Relaxed point defects in Sc7Ir8K15O30 (Cm)

Each is one defect in a periodic cell, named by the atoms that it adds and removes. Nearby atoms may have rearranged, and its site needn't be the most stable one. Unless it was free, the lattice is the bulk crystal's, which may come from another functional.

Ir in place of one O atom (Ir25K45O89Sc21, charge -1), loosely relaxed in r2SCAN:
180
Lattice="0 -9.6895 0 11.9687 -4.8447 0.0016 -4.3729 0 20.7879" pbc="T T T"
O 5.09 -11.31 0.493
O 5.09 -8.088 0.494
O 5.062 -4.855 0.467
O 1.203 -8.09 0.815
O 1.193 -4.85 0.798
O 1.201 -1.613 0.815
K 9.055 -12.945 1.137
K 9.055 -6.451 1.139
K 9.066 -9.696 1.227
Ir 6.053 -6.452 1.348
Ir 6.053 -3.257 1.347
Ir 6.086 -9.699 1.371
O 11.104 -11.316 1.894
O 11.102 -8.077 1.896
O 11.067 -4.851 1.932
O 7.082 -11.364 2.209
O 7.082 -8.035 2.209
O 7.083 -4.854 2.233
K 3.414 -8.092 2.529
K 3.314 -4.855 2.453
K 3.412 -1.615 2.529
Sc 0.309 -8.092 2.757
Sc 0.28 -4.849 2.767
Sc 0.308 -1.609 2.757
O 5.206 -6.374 3.232
O 5.205 -3.336 3.231
O 5.34 -9.7 3.302
O 1.445 -9.696 3.577
O 1.424 -6.474 3.583
O 1.423 -3.228 3.583
K 9.421 -11.513 3.803
K 9.418 -7.879 3.809
K 9.271 -4.852 3.964
Ir 6.302 -11.391 4.164
Ir 6.305 -8.011 4.165
Ir 6.253 -4.855 4.183
O -0.629 -8.104 4.694
O -0.624 -4.849 4.682
O -0.629 -1.596 4.694
O 7.297 -12.993 5.092
Ir 7.601 -9.704 5.128
O 7.298 -6.407 5.092
K 3.676 -9.7 5.321
K 3.625 -6.467 5.302
K 3.625 -3.24 5.302
Sc 0.522 -9.693 5.529
Sc 0.511 -6.463 5.524
Sc 0.512 -3.232 5.525
O 5.525 -4.854 6.149
O 5.53 -11.333 6.172
O 5.531 -8.064 6.172
O 1.662 -8.082 6.372
O 1.651 -4.85 6.375
O 1.662 -1.618 6.373
K 9.479 -12.863 6.7
K 9.483 -6.517 6.702
K 9.663 -9.691 7.052
Ir 6.498 -6.462 7.061
Ir 6.497 -3.246 7.061
Ir 6.487 -9.698 7.168
O -0.471 -9.693 7.434
O -0.426 -6.491 7.456
O -0.424 -3.205 7.456
O 7.527 -4.854 7.943
O 7.482 -11.329 8.03
O 7.482 -8.069 8.03
K 3.826 -11.3 8.128
K 3.826 -8.093 8.128
K 3.833 -4.854 8.102
Sc 0.703 -8.082 8.274
Sc 0.734 -4.849 8.295
Sc 0.704 -1.613 8.276
O 5.687 -6.463 9.014
O 5.686 -3.244 9.014
O 1.822 -9.693 9.112
O 1.837 -6.464 9.107
O 1.837 -3.235 9.107
O 5.597 -9.699 9.194
K 9.713 -4.851 9.466
K 9.692 -11.339 9.551
K 9.692 -8.052 9.552
Ir 6.663 -11.324 9.925
Ir 6.663 -8.073 9.925
Ir 6.697 -4.854 9.862
O -0.312 -4.851 10.147
O -0.301 -8.082 10.158
O -0.302 -1.619 10.158
O 7.843 -12.944 10.615
O 7.811 -9.699 10.648
O 7.841 -6.453 10.616
K 3.823 -6.471 10.876
K 3.823 -3.232 10.874
Ir 0.768 -9.695 10.966
K 3.77 -9.698 10.965
Ir 0.773 -6.465 10.96
Ir 0.773 -3.237 10.96
O 1.791 -11.317 11.833
O 5.702 -11.314 11.841
O 1.792 -8.074 11.833
O 5.701 -8.078 11.841
O 1.799 -4.851 11.827
O 5.729 -4.851 11.783
K -1.943 -8.091 12.222
K -1.949 -4.854 12.224
K -1.944 -1.609 12.222
Sc 6.907 -12.924 12.521
Sc 6.891 -9.695 12.543
Sc 6.905 -6.468 12.522
O -0.027 -9.696 12.9
O -0.027 -6.467 12.891
O -0.029 -3.237 12.891
O 8.079 -11.313 13.345
O 8.08 -8.079 13.345
O 8.079 -4.852 13.346
K 3.971 -11.317 13.71
K 3.971 -8.077 13.712
K 3.977 -4.851 13.672
Ir 0.973 -8.081 13.756
Ir 0.975 -4.852 13.753
Ir 0.973 -1.623 13.756
O 5.991 -12.931 14.473
O 5.987 -9.697 14.488
O 5.99 -6.463 14.474
O 2.006 -9.697 14.613
O 2.008 -6.464 14.609
O 2.008 -3.239 14.609
K -1.699 -9.697 14.969
K -1.698 -6.468 14.966
K -1.697 -3.236 14.965
Sc 7.172 -11.314 15.276
Sc 7.171 -8.079 15.276
Sc 7.169 -4.852 15.27
O 0.223 -8.083 15.709
O 0.224 -4.852 15.705
O 0.223 -1.622 15.709
O 8.328 -12.927 16.096
O 8.327 -9.696 16.096
O 8.328 -6.467 16.097
K 4.237 -6.467 16.441
K 4.239 -3.238 16.44
K 4.238 -9.697 16.451
Ir 1.228 -9.697 16.558
Ir 1.23 -6.467 16.554
Ir 1.23 -3.238 16.554
O 6.233 -11.313 17.207
O 6.232 -8.08 17.207
O 6.234 -4.852 17.205
O 2.273 -11.313 17.402
O 2.272 -8.082 17.402
O 2.278 -4.853 17.394
K -1.451 -8.086 17.748
K -1.45 -4.852 17.748
K -1.451 -1.622 17.748
Sc 7.413 -12.927 18.027
Sc 7.414 -9.695 18.028
Sc 7.411 -6.465 18.028
O 0.477 -9.698 18.501
O 0.48 -6.47 18.496
O 0.48 -3.237 18.496
O -3.407 -9.697 18.849
O -3.406 -6.467 18.839
O -3.406 -3.235 18.841
K 4.479 -11.305 19.199
K 4.478 -8.09 19.199
K 4.474 -4.851 19.176
Ir 1.481 -4.854 19.343
Ir 1.481 -11.311 19.351
Ir 1.481 -8.084 19.351
O 6.468 -12.93 19.949
O 6.464 -9.696 19.954
O 6.466 -6.463 19.95
O 2.518 -9.698 20.205
O 2.523 -6.47 20.194
O 2.523 -3.237 20.194
K -1.211 -9.699 20.532
K -1.215 -6.483 20.519
K -1.215 -3.225 20.522
Sc -4.326 -9.695 20.785
Sc -4.321 -6.463 20.783
Sc -4.322 -3.237 20.784

Ir in place of one O atom (Ir25K45O89Sc21, charge -3, atomic moments summing to 1.9 μB), loosely relaxed in r2SCAN:
180
Lattice="0 -9.6895 0 11.9687 -4.8447 0.0016 -4.3729 0 20.7879" pbc="T T T"
O 4.931 -11.296 0.707
O 1.027 -8.077 0.739
O 4.932 -8.082 0.707
O 1.029 -4.844 0.731
O 4.909 -4.844 0.735
O 1.026 -1.612 0.739
K 8.9 -12.921 1.176
K 8.906 -9.69 1.178
K 8.9 -6.457 1.177
Ir 5.933 -9.689 1.561
Ir 5.919 -6.462 1.572
Ir 5.919 -3.226 1.572
O 10.864 -11.304 1.812
O 10.864 -8.075 1.812
O 10.863 -4.844 1.813
O 6.966 -11.306 2.395
O 6.966 -8.072 2.395
O 6.955 -4.844 2.397
Sc 0.088 -8.076 2.626
Sc 0.091 -4.844 2.625
Sc 0.088 -1.614 2.626
K 3.239 -8.079 2.748
K 3.239 -1.609 2.749
K 3.237 -4.845 2.778
O 1.23 -9.689 3.381
O 1.232 -6.462 3.378
O 1.231 -3.227 3.378
O 5.174 -9.689 3.517
O 5.168 -6.462 3.527
O 5.168 -3.227 3.527
K 9.153 -11.303 3.916
K 9.153 -8.077 3.916
K 9.15 -4.844 3.914
Ir 6.201 -11.303 4.348
Ir 6.201 -8.075 4.348
Ir 6.197 -4.844 4.351
O -0.868 -8.073 4.504
O -0.865 -4.844 4.506
O -0.869 -1.616 4.504
O 7.264 -12.919 5.147
O 7.268 -9.689 5.147
O 7.265 -6.459 5.147
Sc 0.356 -9.69 5.305
Sc 0.362 -6.46 5.306
Sc 0.362 -3.229 5.306
K 3.543 -9.687 5.629
K 3.543 -6.465 5.654
K 3.542 -3.223 5.653
O 1.508 -8.081 5.98
O 1.513 -4.845 5.967
O 1.508 -1.608 5.98
O 5.527 -11.301 6.319
O 5.527 -8.076 6.319
O 5.527 -4.844 6.317
K 9.498 -12.918 6.663
K 9.505 -9.689 6.672
K 9.498 -6.461 6.665
Ir 6.567 -12.917 7.13
Ir 6.571 -9.689 7.131
Ir 6.567 -6.46 7.131
O -0.526 -9.689 7.215
O -0.517 -6.464 7.22
O -0.517 -3.225 7.22
O 7.649 -11.304 7.936
O 7.649 -8.074 7.936
O 7.641 -4.844 7.935
Sc 0.755 -8.08 7.978
Sc 0.765 -4.846 7.977
Sc 0.754 -1.61 7.979
K 3.958 -11.284 8.427
K 3.958 -8.094 8.429
O 1.999 -6.481 8.401
K 3.969 -4.844 8.408
O 1.998 -3.208 8.401
O 1.941 -9.69 8.49
O 5.907 -9.689 9.094
O 5.899 -6.464 9.09
O 5.9 -3.224 9.09
K 9.923 -11.304 9.421
K 9.922 -8.076 9.421
K 9.902 -4.845 9.415
Ir 6.925 -11.303 9.91
Ir 6.925 -8.074 9.91
O -0.122 -4.845 9.877
Ir 6.917 -4.844 9.906
O -0.106 -8.112 9.952
O -0.107 -1.578 9.952
Ir 1.177 -6.452 10.361
Ir 1.176 -3.238 10.362
O 8.05 -12.921 10.644
Ir 1.114 -9.69 10.61
O 8.051 -6.456 10.644
O 8.064 -9.689 10.656
O 2.383 -4.845 10.705
O 2.356 -11.327 10.875
O 2.356 -8.053 10.875
K 4.195 -9.69 11.016
K 4.202 -6.452 11.008
K 4.202 -3.237 11.008
O 6.022 -11.308 11.837
O 6.021 -8.069 11.837
O 6.032 -4.844 11.837
K -1.683 -8.018 12.087
K -1.684 -1.67 12.088
K -1.65 -4.844 12.211
O 0.491 -6.312 12.258
O 0.492 -3.378 12.259
Sc 7.155 -12.913 12.596
Sc 7.13 -9.689 12.595
Sc 7.154 -6.464 12.596
Ir 0.952 -9.69 13.024
O 8.254 -11.297 13.45
O 8.254 -8.08 13.45
O 8.263 -4.844 13.435
K 3.784 -11.334 13.63
K 3.786 -8.052 13.629
Ir 1.121 -4.846 13.58
K 4.097 -4.846 13.663
Ir 0.721 -7.51 13.904
Ir 0.719 -2.18 13.904
O 6.05 -12.917 14.438
O 6.037 -9.689 14.436
O 6.05 -6.46 14.438
O 2.003 -6.214 14.903
O 2.002 -3.476 14.903
K -1.591 -9.688 15.041
O 2.297 -9.691 14.974
K -1.729 -6.387 15.226
K -1.73 -3.302 15.229
Sc 7.149 -11.305 15.292
Sc 7.148 -8.073 15.292
Sc 7.207 -4.844 15.303
O 0.314 -8.066 15.888
O 0.313 -1.624 15.889
O 8.292 -12.923 16.156
O 8.25 -9.689 16.173
O 8.292 -6.455 16.156
O 0.042 -4.845 16.245
K 4.16 -6.484 16.413
K 4.16 -3.207 16.414
K 4.246 -9.691 16.49
Ir 1.289 -9.689 16.723
Ir 1.186 -6.421 16.808
Ir 1.186 -3.268 16.808
O 6.162 -11.32 17.191
O 6.161 -8.059 17.191
O 6.149 -4.844 17.176
O 2.261 -11.315 17.651
O 2.262 -8.064 17.651
O 2.201 -4.845 17.707
K -1.484 -8.09 17.835
K -1.484 -1.6 17.836
Sc 7.316 -12.923 18.014
Sc 7.299 -9.689 18.014
Sc 7.315 -6.455 18.013
K -1.593 -4.845 18.105
O 0.399 -9.689 18.682
O 0.375 -6.478 18.727
O 0.375 -3.21 18.727
O -3.513 -9.69 18.847
O -3.532 -6.472 18.856
O -3.533 -3.216 18.856
K 4.346 -11.313 19.216
K 4.345 -8.067 19.215
K 4.339 -4.846 19.198
Ir 1.377 -11.299 19.557
Ir 1.378 -8.079 19.557
Ir 1.343 -4.844 19.592
O 6.307 -12.926 19.907
O 6.304 -9.689 19.904
O 6.307 -6.452 19.907
O 2.4 -9.689 20.425
O 2.376 -6.453 20.439
O 2.376 -3.235 20.438
Sc 7.478 -11.308 20.722
K -1.347 -9.689 20.656
Sc 7.478 -8.071 20.722
K -1.352 -6.484 20.722
Sc 7.482 -4.844 20.723
K -1.352 -3.204 20.722

Ir in place of one O atom (Ir25K45O89Sc21, charge -2, atomic moments summing to 0.9 μB), loosely relaxed in r2SCAN:
180
Lattice="0 -9.6895 0 11.9687 -4.8447 0.0016 -4.3729 0 20.7879" pbc="T T T"
O 4.943 -11.295 0.687
O 1.036 -8.077 0.744
O 4.943 -8.082 0.688
O 1.038 -4.844 0.738
O 4.919 -4.844 0.72
O 1.036 -1.612 0.745
K 8.911 -12.92 1.174
K 8.919 -9.69 1.175
K 8.911 -6.458 1.175
Ir 5.944 -9.689 1.545
Ir 5.928 -6.462 1.557
Ir 5.928 -3.226 1.557
O 10.881 -11.304 1.822
O 10.88 -8.075 1.822
O 10.879 -4.844 1.822
O 6.973 -11.305 2.382
O 6.973 -8.072 2.383
O 6.96 -4.844 2.386
Sc 0.1 -8.075 2.63
Sc 0.104 -4.845 2.63
Sc 0.1 -1.615 2.63
K 3.248 -8.08 2.723
K 3.248 -1.608 2.723
K 3.245 -4.845 2.753
O 1.245 -9.689 3.404
O 1.246 -6.463 3.401
O 1.245 -3.227 3.402
O 5.184 -9.689 3.497
O 5.176 -6.462 3.509
O 5.176 -3.226 3.509
K 9.162 -11.303 3.914
K 9.161 -8.077 3.914
K 9.157 -4.844 3.911
Ir 6.206 -11.303 4.333
Ir 6.206 -8.075 4.334
Ir 6.201 -4.844 4.336
O -0.85 -8.075 4.523
O -0.847 -4.845 4.524
O -0.851 -1.615 4.523
O 7.265 -12.919 5.138
O 7.269 -9.689 5.138
O 7.265 -6.459 5.138
Sc 0.363 -9.69 5.308
Sc 0.368 -6.462 5.312
Sc 0.367 -3.229 5.313
K 3.552 -9.689 5.586
K 3.549 -6.466 5.611
K 3.549 -3.224 5.608
O 1.517 -8.083 6.023
O 1.521 -4.845 6.011
O 1.517 -1.608 6.024
O 5.525 -11.302 6.303
O 5.525 -8.077 6.303
O 5.524 -4.845 6.304
K 9.493 -12.919 6.661
K 9.499 -9.69 6.668
K 9.492 -6.46 6.662
Ir 6.563 -12.918 7.117
Ir 6.566 -9.689 7.118
Ir 6.563 -6.461 7.117
O -0.521 -9.689 7.241
O -0.514 -6.466 7.242
O -0.515 -3.224 7.242
O 7.642 -11.305 7.928
O 7.642 -8.075 7.928
O 7.637 -4.844 7.928
Sc 0.748 -8.089 7.982
Sc 0.748 -4.847 7.978
Sc 0.746 -1.601 7.981
K 3.95 -11.285 8.39
K 3.951 -8.097 8.392
K 3.956 -4.844 8.379
O 1.974 -6.483 8.47
O 1.969 -3.207 8.475
O 1.919 -9.691 8.562
O 5.898 -9.69 9.08
O 5.891 -6.464 9.075
O 5.892 -3.225 9.075
K 9.908 -11.306 9.423
K 9.907 -8.074 9.422
K 9.898 -4.845 9.427
Ir 6.915 -11.304 9.898
Ir 6.915 -8.075 9.898
O -0.121 -4.844 9.901
Ir 6.909 -4.845 9.894
O -0.09 -8.104 9.995
O -0.09 -1.587 9.997
Ir 1.163 -6.451 10.411
Ir 1.163 -3.24 10.416
O 8.044 -12.922 10.634
O 8.057 -9.689 10.647
O 8.044 -6.457 10.634
Ir 1.098 -9.69 10.681
O 2.351 -4.845 10.777
O 2.339 -11.329 10.941
O 2.338 -8.052 10.939
K 4.196 -9.691 10.987
K 4.209 -6.455 10.977
K 4.209 -3.234 10.977
O 6.012 -11.309 11.829
O 6.012 -8.069 11.829
O 6.022 -4.844 11.828
K -1.711 -8.02 12.104
K -1.709 -1.666 12.104
K -1.667 -4.837 12.214
O 0.5 -6.306 12.291
O 0.525 -3.388 12.302
Sc 7.147 -12.913 12.587
Sc 7.123 -9.689 12.585
Sc 7.147 -6.465 12.587
Ir 0.956 -9.689 13.108
O 8.253 -11.297 13.437
O 8.252 -8.08 13.437
O 8.262 -4.844 13.422
K 3.809 -11.343 13.611
K 3.813 -8.041 13.611
Ir 1.114 -4.852 13.623
K 4.103 -4.847 13.644
Ir 0.689 -7.494 13.92
Ir 0.684 -2.191 13.926
O 6.041 -12.917 14.427
O 6.026 -9.688 14.425
O 6.041 -6.46 14.427
O 2.284 -9.69 14.921
O 1.993 -6.229 14.919
O 1.992 -3.466 14.911
K -1.615 -9.686 15.055
K -1.754 -6.389 15.24
K -1.756 -3.3 15.243
Sc 7.142 -11.304 15.286
Sc 7.142 -8.073 15.286
Sc 7.203 -4.844 15.298
O 0.303 -8.06 15.893
O 0.3 -1.626 15.895
O 8.288 -12.923 16.146
O 8.288 -6.454 16.146
O 8.244 -9.689 16.163
O 0.051 -4.845 16.229
K 4.172 -6.478 16.417
K 4.17 -3.212 16.417
K 4.245 -9.69 16.468
Ir 1.285 -9.688 16.7
Ir 1.182 -6.419 16.816
Ir 1.182 -3.269 16.814
O 6.158 -11.318 17.181
O 6.158 -8.06 17.181
O 6.15 -4.844 17.168
O 2.264 -11.312 17.627
O 2.264 -8.065 17.627
O 2.204 -4.843 17.695
K -1.496 -8.088 17.846
K -1.496 -1.6 17.846
Sc 7.315 -12.922 18.012
Sc 7.299 -9.689 18.012
Sc 7.315 -6.455 18.012
K -1.594 -4.844 18.102
O 0.418 -9.688 18.65
O 0.378 -6.478 18.723
O 0.379 -3.209 18.72
O -3.512 -9.689 18.841
O -3.531 -6.472 18.849
O -3.531 -3.216 18.85
K 4.355 -11.311 19.21
K 4.355 -8.068 19.21
K 4.347 -4.845 19.201
Ir 1.386 -11.296 19.544
Ir 1.386 -8.081 19.545
Ir 1.35 -4.843 19.585
O 6.315 -12.925 19.905
O 6.313 -9.689 19.904
O 6.315 -6.453 19.905
O 2.41 -9.689 20.406
O 2.382 -6.455 20.423
O 2.382 -3.232 20.422
K -1.339 -9.689 20.643
Sc 7.485 -11.307 20.724
Sc 7.485 -8.071 20.724
K -1.349 -6.483 20.718
Sc 7.49 -4.844 20.724
K -1.349 -3.204 20.717

Ir in place of one O atom (Ir25K45O89Sc21, charge -4, atomic moments summing to 1 μB), loosely relaxed in r2SCAN:
180
Lattice="0 -9.6895 0 11.9687 -4.8447 0.0016 -4.3729 0 20.7879" pbc="T T T"
O 4.915 -11.296 0.722
O 1.013 -8.077 0.736
O 4.915 -8.081 0.722
O 1.015 -4.845 0.727
O 1.012 -1.612 0.736
O 4.89 -4.844 0.752
K 8.885 -12.921 1.177
K 8.891 -9.69 1.18
K 8.884 -6.458 1.177
Ir 5.916 -9.689 1.576
Ir 5.902 -6.461 1.586
Ir 5.902 -3.226 1.586
O 10.841 -11.304 1.8
O 10.841 -8.074 1.801
O 10.841 -4.844 1.801
O 6.949 -11.305 2.41
O 6.949 -8.072 2.41
O 6.938 -4.844 2.411
Sc 0.067 -8.076 2.617
Sc 0.07 -4.844 2.616
Sc 0.068 -1.614 2.618
K 3.221 -8.079 2.774
K 3.219 -4.844 2.802
K 3.221 -1.609 2.774
O 1.206 -9.689 3.359
O 1.207 -6.461 3.355
O 1.207 -3.228 3.355
O 5.155 -9.688 3.537
O 5.151 -6.461 3.546
O 5.151 -3.227 3.546
K 9.136 -11.303 3.915
K 9.136 -8.077 3.915
K 9.134 -4.845 3.913
Ir 6.185 -11.302 4.365
Ir 6.185 -8.075 4.365
Ir 6.184 -4.844 4.367
O -0.896 -8.073 4.487
O -0.892 -4.844 4.487
O -0.896 -1.616 4.487
O 7.253 -12.918 5.159
O 7.254 -9.689 5.16
O 7.253 -6.459 5.159
Sc 0.34 -9.69 5.291
Sc 0.345 -6.46 5.292
Sc 0.345 -3.229 5.293
K 3.524 -9.687 5.69
K 3.527 -6.467 5.699
K 3.527 -3.221 5.698
O 1.487 -8.077 5.932
O 1.497 -4.845 5.926
O 1.487 -1.612 5.931
O 5.515 -11.301 6.339
O 5.516 -8.076 6.339
O 5.518 -4.844 6.334
K 9.49 -12.918 6.666
K 9.495 -9.69 6.668
K 9.491 -6.462 6.667
Ir 6.559 -12.917 7.146
Ir 6.561 -9.689 7.148
Ir 6.56 -6.46 7.146
O -0.54 -9.689 7.196
O -0.531 -6.461 7.196
O -0.531 -3.228 7.196
O 7.643 -11.304 7.943
O 7.643 -8.074 7.943
O 7.638 -4.844 7.942
Sc 0.756 -8.083 7.963
Sc 0.763 -4.846 7.958
Sc 0.755 -1.607 7.963
O 2.005 -6.48 8.339
O 2.004 -3.21 8.339
O 1.964 -9.69 8.379
K 3.974 -4.844 8.438
K 3.96 -11.287 8.48
K 3.961 -8.09 8.481
O 5.905 -9.689 9.117
O 5.9 -6.463 9.111
O 5.899 -3.225 9.111
K 9.921 -11.297 9.414
K 9.921 -8.084 9.414
K 9.913 -4.845 9.414
Ir 6.929 -11.304 9.923
O -0.116 -8.091 9.91
Ir 6.929 -8.074 9.923
O -0.126 -4.845 9.853
Ir 6.923 -4.844 9.919
O -0.117 -1.599 9.91
Ir 1.19 -6.449 10.317
Ir 1.189 -3.241 10.317
Ir 1.114 -9.69 10.545
O 8.058 -12.921 10.647
O 8.059 -6.457 10.647
O 2.402 -4.845 10.647
O 8.072 -9.689 10.663
O 2.362 -11.324 10.81
O 2.363 -8.056 10.809
K 4.181 -9.69 11.08
K 4.195 -6.449 11.065
K 4.194 -3.24 11.065
O 6.034 -11.31 11.848
O 6.034 -8.068 11.848
O 6.048 -4.844 11.85
K -1.646 -8.016 12.06
K -1.646 -1.674 12.061
O 0.525 -6.299 12.224
K -1.607 -4.846 12.221
O 0.524 -3.391 12.224
Sc 7.175 -12.912 12.604
Sc 7.143 -9.689 12.602
Sc 7.175 -6.466 12.604
Ir 0.97 -9.685 13.006
O 8.279 -4.844 13.44
O 8.268 -11.294 13.454
O 8.268 -8.084 13.454
Ir 1.2 -4.845 13.563
K 3.765 -11.345 13.662
K 3.765 -8.034 13.66
K 4.129 -4.845 13.717
Ir 0.744 -7.501 13.858
Ir 0.745 -2.189 13.858
O 6.079 -12.916 14.449
O 6.056 -9.689 14.446
O 6.079 -6.462 14.448
O 2.065 -6.181 14.942
O 2.066 -3.509 14.942
K -1.535 -9.69 14.997
O 2.3 -9.689 14.98
K -1.688 -6.392 15.203
K -1.688 -3.298 15.202
Sc 7.171 -11.304 15.295
Sc 7.17 -8.074 15.295
Sc 7.236 -4.844 15.306
O 0.341 -8.055 15.863
O 0.341 -1.634 15.862
O 8.31 -12.921 16.166
O 8.27 -9.69 16.181
O 8.31 -6.458 16.166
O 0.057 -4.845 16.239
K 4.17 -6.482 16.434
K 4.17 -3.209 16.437
K 4.252 -9.691 16.492
Ir 1.288 -9.689 16.722
Ir 1.193 -6.421 16.81
Ir 1.194 -3.269 16.81
O 6.174 -11.318 17.195
O 6.174 -8.061 17.195
O 6.165 -4.845 17.18
O 2.262 -11.312 17.667
O 2.262 -8.067 17.667
O 2.2 -4.845 17.73
K -1.466 -8.092 17.81
K -1.466 -1.599 17.81
Sc 7.326 -12.923 18.013
Sc 7.307 -9.69 18.013
Sc 7.326 -6.455 18.013
K -1.586 -4.845 18.092
O 0.394 -9.689 18.692
O 0.365 -6.481 18.739
O 0.365 -3.208 18.739
O -3.51 -9.69 18.854
O -3.529 -6.473 18.864
O -3.53 -3.216 18.864
K 4.342 -11.311 19.219
K 4.342 -8.069 19.217
K 4.333 -4.846 19.203
Ir 1.368 -11.297 19.568
Ir 1.368 -8.081 19.568
Ir 1.33 -4.844 19.604
O 6.299 -12.926 19.903
O 6.297 -9.689 19.901
O 6.3 -6.453 19.903
O 2.391 -9.689 20.443
O 2.364 -6.453 20.455
O 2.363 -3.235 20.454
Sc 7.469 -11.308 20.719
K -1.358 -9.689 20.656
Sc 7.469 -8.071 20.719
K -1.363 -6.485 20.724
Sc 7.473 -4.845 20.719
K -1.363 -3.204 20.724

Ir in place of one K atom (Ir25K44O90Sc21, charge +2), loosely relaxed in r2SCAN:
180
Lattice="0 -9.6895 0 11.9687 -4.8447 0.0016 -4.3729 0 20.7879" pbc="T T T"
Sc 0.033 -9.69 0
Sc 0.032 -6.458 0.001
Sc 0.033 -3.229 0.001
O 5.075 -11.303 0.539
O 5.073 -8.076 0.539
O 5.077 -4.845 0.536
O 1.171 -8.073 0.837
O 1.169 -4.844 0.838
O 1.173 -1.615 0.837
K 9.063 -12.912 1.147
K 9.064 -6.468 1.146
K 9.057 -9.689 1.152
Ir 6.059 -9.689 1.403
Ir 6.064 -6.464 1.394
Ir 6.064 -3.227 1.394
O 11.038 -11.304 1.925
O 11.039 -8.073 1.925
O 11.04 -4.844 1.921
O 7.115 -4.845 2.23
O 7.082 -11.304 2.283
O 7.083 -8.076 2.284
K 3.348 -8.066 2.544
K 3.341 -4.846 2.54
K 3.348 -1.623 2.544
Sc 0.242 -1.616 2.75
Sc 0.241 -8.072 2.75
Sc 0.236 -4.845 2.756
O 5.29 -9.69 3.342
O 5.304 -6.447 3.342
O 5.304 -3.244 3.341
O 1.38 -9.689 3.602
O 1.372 -6.462 3.596
O 1.372 -3.227 3.596
K 9.27 -11.3 3.929
K 9.271 -8.078 3.928
K 9.3 -4.845 3.917
Ir 6.265 -11.302 4.212
Ir 6.266 -8.078 4.213
Ir 6.309 -4.846 4.155
O -0.728 -8.075 4.693
O -0.73 -4.844 4.694
O -0.727 -1.612 4.693
O 7.267 -12.895 5.148
O 7.277 -9.69 5.088
O 7.268 -6.484 5.147
K 3.545 -9.689 5.324
K 3.52 -6.455 5.354
K 3.519 -3.232 5.352
Sc 0.455 -9.687 5.505
Sc 0.44 -6.462 5.514
Sc 0.439 -3.226 5.513
O 5.54 -4.844 6.013
O 5.483 -11.295 6.158
O 5.483 -8.085 6.158
O 1.6 -4.844 6.32
O 1.594 -8.087 6.363
O 1.592 -1.6 6.362
K 9.507 -12.923 6.723
K 9.528 -9.688 6.744
K 9.506 -6.455 6.723
Ir 6.489 -9.69 7.023
Ir 6.427 -6.459 7.029
Ir 6.428 -3.231 7.029
O -0.506 -9.688 7.464
O -0.462 -6.465 7.451
O -0.463 -3.222 7.451
O 7.496 -11.347 7.833
O 7.496 -8.033 7.834
O 7.467 -4.845 7.88
K 3.752 -11.312 8.117
K 3.753 -8.063 8.118
Ir 4.556 -4.841 8.08
Sc 0.673 -8.078 8.259
Sc 0.863 -4.843 8.253
Sc 0.672 -1.61 8.26
O 5.768 -12.784 9.03
O 5.762 -9.69 8.988
O 5.77 -6.595 9.03
O 1.807 -9.689 9.103
O 1.831 -6.495 9.118
O 1.83 -3.192 9.119
K 9.797 -11.297 9.485
K 9.796 -8.08 9.485
K 9.739 -4.844 9.496
Ir 6.779 -11.269 9.849
Ir 6.779 -8.11 9.849
Ir 6.62 -4.845 9.812
O -0.218 -4.843 10.143
O -0.265 -8.073 10.192
O -0.266 -1.615 10.191
O 7.788 -6.373 10.55
O 7.787 -13.006 10.55
O 7.931 -9.691 10.599
K 3.859 -9.688 10.843
K 3.838 -6.45 10.847
K 3.837 -3.241 10.848
Ir 0.81 -9.689 10.975
Ir 0.824 -6.458 10.965
Ir 0.825 -3.229 10.966
O 5.828 -11.291 11.712
O 5.829 -8.089 11.712
O 5.782 -4.845 11.727
O 1.842 -11.297 11.833
O 1.842 -8.08 11.833
O 1.841 -4.844 11.824
K -1.904 -8.079 12.225
K -1.863 -4.843 12.212
K -1.903 -1.609 12.223
Sc 6.991 -9.69 12.549
Sc 6.956 -12.918 12.573
Sc 6.956 -6.46 12.573
O 0.036 -9.689 12.902
O 0.032 -6.467 12.894
O 0.034 -3.221 12.894
O 8.13 -11.319 13.319
O 8.13 -8.06 13.318
O 8.113 -4.845 13.326
K 4.017 -11.301 13.617
K 4.018 -8.078 13.617
K 4.005 -4.844 13.643
Ir 1.023 -8.075 13.769
Ir 1.022 -4.844 13.765
Ir 1.024 -1.613 13.769
O 6.015 -12.917 14.424
O 6.033 -9.689 14.421
O 6.015 -6.461 14.424
O 2.045 -9.689 14.639
O 2.045 -6.46 14.634
O 2.044 -3.229 14.634
K -1.667 -9.69 14.972
K -1.666 -6.459 14.967
K -1.666 -3.229 14.966
Sc 7.201 -11.3 15.295
Sc 7.2 -8.078 15.295
Sc 7.198 -4.845 15.301
O 0.257 -8.074 15.711
O 0.26 -4.844 15.706
O 0.257 -1.615 15.711
O 8.334 -12.921 16.088
O 8.339 -9.689 16.086
O 8.334 -6.458 16.088
K 4.244 -9.69 16.399
K 4.244 -6.461 16.407
K 4.245 -3.228 16.407
Ir 1.244 -9.689 16.583
Ir 1.245 -6.459 16.579
Ir 1.245 -3.23 16.58
O 6.245 -11.302 17.181
O 6.243 -8.076 17.179
O 6.242 -4.845 17.184
O 2.271 -11.305 17.447
O 2.271 -8.074 17.446
O 2.274 -4.844 17.443
K -1.452 -8.074 17.748
K -1.451 -4.843 17.745
K -1.452 -1.616 17.747
Sc 7.413 -12.919 18.041
Sc 7.413 -9.687 18.041
Sc 7.412 -6.461 18.04
O 0.476 -9.689 18.522
O 0.481 -6.459 18.518
O 0.481 -3.23 18.518
O -3.417 -9.69 18.854
O -3.417 -6.458 18.855
O -3.416 -3.23 18.855
K 4.468 -11.303 19.173
K 4.467 -8.076 19.171
K 4.469 -4.844 19.176
Ir 1.466 -11.303 19.384
Ir 1.466 -8.076 19.384
Ir 1.468 -4.845 19.381
O 6.46 -12.919 19.947
O 6.459 -9.688 19.947
O 6.459 -6.46 19.945
O 2.491 -9.689 20.255
O 2.491 -6.462 20.25
O 2.49 -3.227 20.25
K -1.238 -9.69 20.538
K -1.235 -6.459 20.535
K -1.234 -3.231 20.535
